Relaxed crystal structures

Li2MnO2F (C2/m), relaxed in r2SCAN+U:
{"group": "C2/m", "cell": {"a": 5.317, "b": 2.817, "c": 7.139, "beta": 94.57}, "sites": [["Mn", "2a", 0, 0, 0], ["O", "4i", 0.6436, 0, 0.1585], ["Li", "4i", 0.3308, 0, 0.3407], ["F", "2c", 0, 0, 0.5]]}

Mn2ScO4F (R-3m), relaxed in r2SCAN+U:
{"group": "R-3m", "cell": {"a": 3.407, "c": 27.664}, "sites": [["Sc", "3a", 0, 0, 0], ["F", "3b", 0, 0, 0.5], ["Mn", "6c", 0, 0, 0.4312], ["O", "6c", 0, 0, 0.3647], ["O", "6c", 0, 0, 0.0938]]}

NaMnOF (P3m1), relaxed in r2SCAN+U:
{"group": "P3m1", "cell": {"a": 3.285, "c": 5.638}, "sites": [["Na", "1a", 0, 0, 0], ["O", "1c", "2/3", "1/3", 0.2981], ["Mn", "1b", "1/3", "2/3", 0.4332], ["F", "1b", "1/3", "2/3", 0.7956]]}

LiMnOF (P3m1), relaxed in r2SCAN+U:
{"group": "P3m1", "cell": {"a": 3.347, "c": 5.044}, "sites": [["O", "1c", "2/3", "1/3", 0], ["Mn", "1b", "1/3", "2/3", 0.0902], ["F", "1b", "1/3", "2/3", 0.5225], ["Li", "1c", "2/3", "1/3", 0.622]]}

Na3MnScO3F2 (P3m1), relaxed in r2SCAN+U:
{"group": "P3m1", "cell": {"a": 3.201, "c": 13.598}, "sites": [["O", "1a", 0, 0, 0], ["Mn", "1b", "1/3", "2/3", 0.0654], ["O", "1b", "1/3", "2/3", 0.2152], ["Sc", "1c", "2/3", "1/3", 0.292], ["O", "1a", 0, 0, 0.3722], ["Na", "1b", "1/3", "2/3", 0.4897], ["F", "1c", "2/3", "1/3", 0.5877], ["Na", "1a", 0, 0, 0.6871], ["F", "1b", "1/3", "2/3", 0.7849], ["Na", "1c", "2/3", "1/3", 0.8844]]}

Li3MnScO3F2 (P3m1), relaxed in r2SCAN+U:
{"group": "P3m1", "cell": {"a": 3.076, "c": 12.278}, "sites": [["O", "1a", 0, 0, 0], ["Mn", "1b", "1/3", "2/3", 0.0796], ["O", "1b", "1/3", "2/3", 0.2445], ["Sc", "1c", "2/3", "1/3", 0.3341], ["O", "1a", 0, 0, 0.4252], ["Li", "1b", "1/3", "2/3", 0.5355], ["F", "1c", "2/3", "1/3", 0.6225], ["Li", "1a", 0, 0, 0.7157], ["F", "1b", "1/3", "2/3", 0.803], ["Li", "1c", "2/3", "1/3", 0.8958]]}

Na3MnRhO3F2 (P3m1), relaxed in r2SCAN+U:
{"group": "P3m1", "cell": {"a": 3.172, "c": 13.389}, "sites": [["O", "1a", 0, 0, 0], ["Mn", "1b", "1/3", "2/3", 0.0673], ["O", "1b", "1/3", "2/3", 0.2191], ["Rh", "1c", "2/3", "1/3", 0.2909], ["O", "1a", 0, 0, 0.3651], ["Na", "1b", "1/3", "2/3", 0.4785], ["F", "1c", "2/3", "1/3", 0.5794], ["Na", "1a", 0, 0, 0.6802], ["F", "1b", "1/3", "2/3", 0.7809], ["Na", "1c", "2/3", "1/3", 0.8819]]}

Na3MnGaO3F2 (P3m1), relaxed in r2SCAN+U:
{"group": "P3m1", "cell": {"a": 3.087, "c": 13.696}, "sites": [["O", "1a", 0, 0, 0], ["Mn", "1b", "1/3", "2/3", 0.0701], ["O", "1b", "1/3", "2/3", 0.2201], ["Ga", "1c", "2/3", "1/3", 0.292], ["O", "1a", 0, 0, 0.3667], ["Na", "1b", "1/3", "2/3", 0.4833], ["F", "1c", "2/3", "1/3", 0.5829], ["Na", "1a", 0, 0, 0.6842], ["F", "1b", "1/3", "2/3", 0.7837], ["Na", "1c", "2/3", "1/3", 0.8851]]}

Na2Mn2GaO4F (R-3m), relaxed in r2SCAN+U:
{"group": "R-3m", "cell": {"a": 3.106, "c": 41.604}, "sites": [["Ga", "3a", 0, 0, 0], ["F", "3b", 0, 0, 0.5], ["O", "6c", 0, 0, 0.3569], ["Mn", "6c", 0, 0, 0.4063], ["O", "6c", 0, 0, 0.0957], ["Na", "6c", 0, 0, 0.8004]]}

Na2MnScO3F (R3m), relaxed in r2SCAN+U:
{"group": "R3m", "cell": {"a": 3.195, "c": 32.782}, "sites": [["O", "3a", 0, 0, 0], ["Mn", "3a", 0, 0, 0.6939], ["O", "3a", 0, 0, 0.7561], ["Sc", "3a", 0, 0, 0.4547], ["O", "3a", 0, 0, 0.1546], ["Na", "3a", 0, 0, 0.8701], ["F", "3a", 0, 0, 0.5774], ["Na", "3a", 0, 0, 0.2855]]}

Na2MnScO3F (P63mc), relaxed in r2SCAN+U:
{"group": "P6_3mc", "cell": {"a": 3.198, "c": 21.853}, "sites": [["O", "2b", "1/3", "2/3", 0], ["Mn", "2b", "1/3", "2/3", 0.5408], ["O", "2b", "1/3", "2/3", 0.6342], ["Sc", "2b", "1/3", "2/3", 0.1821], ["O", "2a", 0, 0, 0.232], ["Na", "2b", "1/3", "2/3", 0.8053], ["F", "2b", "1/3", "2/3", 0.3661], ["Na", "2a", 0, 0, 0.4282]]}

Na2MnScO3F (P4/nmm), relaxed in r2SCAN+U:
{"group": "P4/nmm", "origin": 1, "cell": {"a": 4.427, "c": 9.295}, "sites": [["Na", "2a", 0, 0, 0], ["Mn", "2b", 0, 0, 0.5], ["F", "2c", 0, 0.5, 0.0292], ["Sc", "2c", 0, 0.5, 0.2624], ["O", "2c", 0, 0.5, 0.4797], ["Na", "2c", 0, 0.5, 0.7465], ["O", "4f", 0, 0, 0.2592]]}
